Relaxed point defects in La2O3 (P-3m1)

Each is one defect in a periodic cell, named by the atoms that it adds and removes. Nearby atoms may have rearranged, and its site needn't be the most stable one. Unless it was free, the lattice is the bulk crystal's, which may come from another functional.

One interstitial F atom (FLa24O36, charge +1), loosely relaxed in r2SCAN:
61
Lattice="7.8706 0 -6.1264 -3.9353 6.8161 -6.1264 3.9353 6.8161 6.1264" pbc="T T T"
O 3.896 9.113 -8.366
O 1.948 5.707 -8.325
O 5.912 5.687 -8.324
La 1.98 7.976 -7.662
La 5.848 7.975 -7.665
La 3.92 4.605 -7.538
O 3.928 6.802 -6.177
O 5.63 10.07 -6.208
O 2.041 3.464 -6.142
O 5.868 3.468 -6.131
O -0.024 6.839 -6.062
O 7.881 6.87 -6.058
O 7.864 11.533 -5.352
La 7.857 9.03 -4.7
La 0.006 9.091 -4.655
La 3.943 2.323 -4.628
La 7.872 2.391 -4.607
La -1.802 5.74 -4.62
La 2.001 5.714 -4.6
La 5.921 5.72 -4.603
La 3.931 9.12 -4.645
La 5.725 12.571 -4.621
O 5.917 1.154 -4.008
O 0.045 4.577 -3.95
O -1.995 7.97 -4.007
O 1.961 7.977 -3.978
O 5.927 7.972 -3.978
O 3.871 11.407 -3.951
O 3.958 4.586 -3.942
O 7.894 4.611 -3.944
O 7.857 11.409 -3.915
O -0.014 2.315 -2.189
O 3.961 2.304 -2.18
O 1.985 5.707 -2.152
O 5.912 5.732 -2.157
O -0.013 9.086 -2.174
O 3.988 9.105 -2.224
O 7.861 9.171 -2.226
O 9.878 5.743 -2.111
O 1.907 12.549 -2.107
La 1.998 1.232 -1.564
La 9.788 8.057 -1.569
La -0.018 11.318 -1.608
La 0.018 4.576 -1.511
La 3.962 4.582 -1.503
La 7.869 4.551 -1.5
La 2.015 7.993 -1.534
La 5.92 8.003 -1.538
La 3.918 11.357 -1.512
F -0.01 0.405 -0.09
O 2.249 10.082 -0.074
O 1.939 3.432 -0.029
O 5.901 3.426 -0.037
O 3.948 6.854 0.025
O 7.883 6.851 0.049
La 1.969 5.733 1.493
La 5.859 5.735 1.499
La 3.934 9.104 1.488
O 3.92 4.549 2.121
O 1.938 7.986 2.168
O 5.93 7.987 2.169

One interstitial F atom (FLa24O36, charge +3), loosely relaxed in r2SCAN:
61
Lattice="7.8706 0 -6.1264 -3.9353 6.8161 -6.1264 3.9353 6.8161 6.1264" pbc="T T T"
O 5.957 5.683 -8.294
O 3.948 9.131 -8.285
O 1.984 5.698 -8.203
La 3.987 4.608 -7.605
La 2.012 7.979 -7.609
La 5.918 7.95 -7.617
O 5.962 3.416 -6.164
O 4.014 6.844 -6.155
O -0.026 6.848 -6.1
F -3.691 6.974 -6.072
O 5.966 10.002 -6.066
La 3.965 2.296 -4.603
La 7.929 2.373 -4.559
La -1.871 5.695 -4.571
La 2.004 5.687 -4.635
La 5.945 5.711 -4.626
La -0.001 9.092 -4.616
La 3.965 9.092 -4.607
La 7.923 9.099 -4.588
La 5.891 12.493 -4.466
O 5.969 1.137 -3.994
O 0.041 4.529 -3.961
O 3.975 4.563 -4.004
O 1.99 7.966 -4.016
O 7.901 11.426 -3.985
O 7.927 4.609 -3.908
O -1.958 7.977 -3.926
O 5.949 7.977 -3.935
O 3.939 11.383 -3.936
O 4.004 2.3 -2.174
O 2.01 5.691 -2.206
O 5.903 5.72 -2.201
O 9.946 5.755 -2.166
O 0.049 9.068 -2.186
O 3.947 9.104 -2.189
O 7.907 9.158 -2.16
O 0.045 2.257 -2.128
O 1.973 12.511 -2.115
La 2.074 1.178 -1.522
La 7.753 4.536 -1.471
La 0.056 4.56 -1.525
La 3.961 4.574 -1.544
La 2.009 7.933 -1.533
La 5.922 7.998 -1.492
La 9.836 8.157 -1.456
La 0.156 11.224 -1.472
La 3.955 11.353 -1.462
O 9.826 5.643 -0.766
O 1.991 3.461 0.013
O 5.952 3.496 -0.047
O 0.091 6.798 0.022
O 3.928 6.831 0.035
O 7.677 6.95 0.023
O 1.975 10.214 -0.037
O 5.872 10.184 0.016
La 2.002 5.711 1.396
La 5.889 5.693 1.547
La 3.968 9.069 1.533
O 3.919 4.548 2.226
O 5.944 7.964 2.212
O 1.992 7.932 2.251

One interstitial F atom (FLa24O36, atomic moments summing to 0.9 μB), loosely relaxed in r2SCAN:
61
Lattice="7.8706 0 -6.1264 -3.9353 6.8161 -6.1264 3.9353 6.8161 6.1264" pbc="T T T"
O 3.897 9.14 -8.344
O 1.925 5.714 -8.229
O 5.924 5.694 -8.249
La 1.983 7.992 -7.642
La 5.853 7.979 -7.639
La 3.923 4.595 -7.469
O 5.644 10.057 -6.193
O 1.963 3.429 -6.114
O 5.942 3.432 -6.104
O -0.072 6.883 -6.097
O 3.94 6.865 -6.147
O 7.854 11.704 -5.593
La -0.029 9.055 -4.672
La 7.865 9.167 -4.655
La 3.97 2.286 -4.639
La 7.869 2.411 -4.588
La -1.932 5.704 -4.556
La 1.972 5.697 -4.617
La 5.941 5.749 -4.612
La 3.936 9.106 -4.638
La 5.825 12.506 -4.547
O 5.934 1.129 -3.985
O 0.005 4.588 -3.97
O 3.964 4.577 -4.001
O -2.027 7.955 -3.98
O 1.949 7.958 -4.002
O 5.957 7.995 -3.967
O 7.898 4.642 -3.937
O 3.897 11.382 -3.929
O 7.852 11.339 -3.631
O 0.004 2.317 -2.243
O 3.97 2.317 -2.208
O 1.998 5.683 -2.193
O 5.9 5.726 -2.176
O 9.887 5.748 -2.156
O -0.021 9.048 -2.222
O 3.969 9.091 -2.221
O 1.916 12.544 -2.161
O 7.859 9.127 -2.114
La -0.011 11.29 -1.678
La 2.009 1.219 -1.58
La 9.807 8.038 -1.565
La 0.027 4.565 -1.518
La 3.966 4.578 -1.516
La 7.884 4.582 -1.482
La 1.992 7.975 -1.535
La 5.905 7.992 -1.525
La 3.891 11.354 -1.493
F 0.018 0.557 -0.126
O 1.931 3.414 -0.051
O 5.921 3.436 -0.052
O 2.202 10.041 -0.084
O 7.881 6.797 0.032
O 0.052 6.852 0.027
O 3.929 6.855 0.004
La 5.897 5.708 1.482
La 1.968 5.769 1.482
La 3.942 9.111 1.471
O 3.921 4.54 2.027
O 5.949 7.973 2.138
O 1.921 8.02 2.172

One interstitial F atom (FLa24O36, charge +2, atomic moments summing to 0.9 μB), loosely relaxed in r2SCAN:
61
Lattice="7.8706 0 -6.1264 -3.9353 6.8161 -6.1264 3.9353 6.8161 6.1264" pbc="T T T"
O 1.979 5.712 -8.35
O 5.899 5.679 -8.341
O 3.927 9.129 -8.336
La 5.86 7.945 -7.668
La 1.998 7.979 -7.661
La 3.92 4.594 -7.532
O 3.926 6.8 -6.172
O 2.032 3.471 -6.146
O 5.876 3.47 -6.135
O -0.016 6.829 -6.073
O 7.85 6.885 -6.067
O 5.651 10.089 -6.143
O 7.887 11.447 -5.376
La 7.825 8.996 -4.673
La 0.004 9.094 -4.664
La 3.957 2.321 -4.625
La 7.88 2.397 -4.604
La 1.997 5.708 -4.599
La 5.906 5.72 -4.597
La -1.791 5.753 -4.625
La 3.91 9.129 -4.632
La 5.738 12.589 -4.635
O 5.932 1.162 -4
O 0.034 4.568 -3.954
O -1.988 7.967 -3.998
O 1.957 7.976 -3.965
O 3.951 4.581 -3.935
O 7.887 4.622 -3.944
O 5.887 7.978 -3.944
O 3.891 11.42 -3.95
O 7.869 11.39 -3.946
O -0.013 2.303 -2.199
O 3.969 2.305 -2.171
O -0.023 9.098 -2.177
O 3.946 9.13 -2.196
O 7.854 9.162 -2.214
O 1.973 5.698 -2.146
O 5.903 5.733 -2.145
O 9.881 5.737 -2.118
O 1.923 12.552 -2.128
La 2.004 1.23 -1.564
La 9.785 8.054 -1.568
La 0.001 11.34 -1.648
La 0 4.564 -1.51
La 3.953 4.583 -1.497
La 7.857 4.581 -1.515
La 1.979 7.963 -1.543
La 5.91 8.005 -1.516
La 3.95 11.408 -1.53
F -0.005 0.379 -0.075
O 2.226 10.116 -0.093
O 1.924 3.418 -0.026
O 5.921 3.414 -0.021
O 7.889 6.841 0.046
O 3.947 6.88 0.022
La 1.965 5.731 1.484
La 5.873 5.742 1.484
La 3.953 9.092 1.495
O 3.924 4.557 2.097
O 1.936 7.989 2.158
O 5.938 7.995 2.163

One interstitial F atom (FLa48O72, charge -1), relaxed in r2SCAN:
121
Lattice="-11.8059 -6.8161 0 0 -13.6322 0 -7.8706 0 12.2527" pbc="T T T"
O -7.872 -6.813 0.008
La -11.854 -18.143 1.494
La -9.837 -14.785 1.506
La -5.901 -14.784 1.506
La -11.791 -11.352 1.506
La -7.875 -11.419 1.493
La -3.95 -11.355 1.505
La -1.982 -7.947 1.505
La -3.882 -4.518 1.493
La -1.954 -1.127 1.505
La -9.791 -7.924 1.569
La -5.948 -7.925 1.569
La -7.87 -4.597 1.57
O -7.869 -9.213 2.111
O -9.946 -5.618 2.115
O -5.794 -5.617 2.114
O -11.813 -15.888 2.172
O -7.868 -15.908 2.158
O -9.848 -12.511 2.172
O -5.898 -12.508 2.169
O -1.98 -12.494 2.169
O -11.802 -9.085 2.157
O -3.94 -9.089 2.157
O -1.95 -5.682 2.171
O -3.926 -2.261 2.169
F -7.869 -6.816 3.059
O -11.801 -18.176 3.972
O -13.76 -14.771 3.959
O -9.841 -14.756 3.96
O -5.892 -14.753 3.957
O -11.812 -11.37 3.959
O -7.872 -11.355 3.971
O -3.927 -11.376 3.957
O -13.789 -7.95 3.957
O -9.944 -8.014 4.014
O -5.795 -8.014 4.013
O -3.936 -4.548 3.972
O -7.87 -4.42 4.015
La -13.758 -19.319 4.623
La -11.79 -15.909 4.624
La -7.864 -15.847 4.636
La -13.784 -12.506 4.622
La -9.839 -12.48 4.623
La -5.903 -12.479 4.624
La -11.856 -9.113 4.635
La -3.887 -9.12 4.636
La -7.87 -9.033 4.558
La -9.792 -5.706 4.559
La -5.948 -5.707 4.558
La -3.948 -2.279 4.622
O -13.757 -17.054 6.131
O -11.806 -13.633 6.142
O -7.865 -13.611 6.131
O -13.792 -10.23 6.131
O -7.869 -6.817 6.119
O -9.854 -17.015 6.158
O -15.711 -13.63 6.156
O -9.849 -10.251 6.157
O -5.895 -10.253 6.153
O -15.741 -6.816 6.155
O -11.835 -6.808 6.153
O -5.88 -3.385 6.152
La -13.774 -14.762 7.643
La -9.843 -14.773 7.643
La -15.748 -11.364 7.624
La -11.799 -11.362 7.642
La -7.868 -11.352 7.627
La -9.847 -7.959 7.619
La -5.892 -7.958 7.618
La -11.799 -4.549 7.626
La -7.871 -4.532 7.618
La -15.746 -18.187 7.655
La -13.78 -7.942 7.655
La -5.891 -1.135 7.655
O -15.735 -15.913 8.295
O -11.812 -15.905 8.302
O -13.769 -12.491 8.301
O -9.834 -12.502 8.302
O -5.907 -12.497 8.318
O -15.737 -9.093 8.317
O -11.816 -9.088 8.295
O -7.868 -9.08 8.283
O -13.772 -5.675 8.318
O -9.831 -5.686 8.282
O -5.911 -5.683 8.281
O -7.864 -2.263 8.295
O -15.742 -18.184 10.098
O -17.703 -14.767 10.063
O -13.776 -14.763 10.079
O -9.84 -14.775 10.079
O -15.745 -11.371 10.084
O -11.797 -11.36 10.078
O -7.875 -11.351 10.087
O -9.839 -7.957 10.064
O -17.698 -7.95 10.099
O -13.779 -7.946 10.099
O -11.794 -4.544 10.086
O -7.873 -4.541 10.063
La -11.811 -15.902 10.739
La -17.719 -12.497 10.726
La -13.766 -12.492 10.737
La -9.835 -12.504 10.738
La -7.864 -9.078 10.727
La -9.83 -5.69 10.726
La -17.719 -19.307 10.764
La -15.742 -15.912 10.754
La -15.738 -9.103 10.76
La -11.811 -9.083 10.755
La -13.764 -5.673 10.763
La -7.861 -2.271 10.754
O -17.717 -17.01 12.229
O -13.76 -17.012 12.225
O -11.804 -13.632 12.239
O -7.899 -13.634 12.224
O -13.755 -10.251 12.222
O -17.73 -10.249 12.225
O -11.774 -6.825 12.228
O -7.869 -6.816 12.226
O -15.745 -13.653 12.251
O -9.854 -10.21 12.251
O -9.817 -3.402 12.25
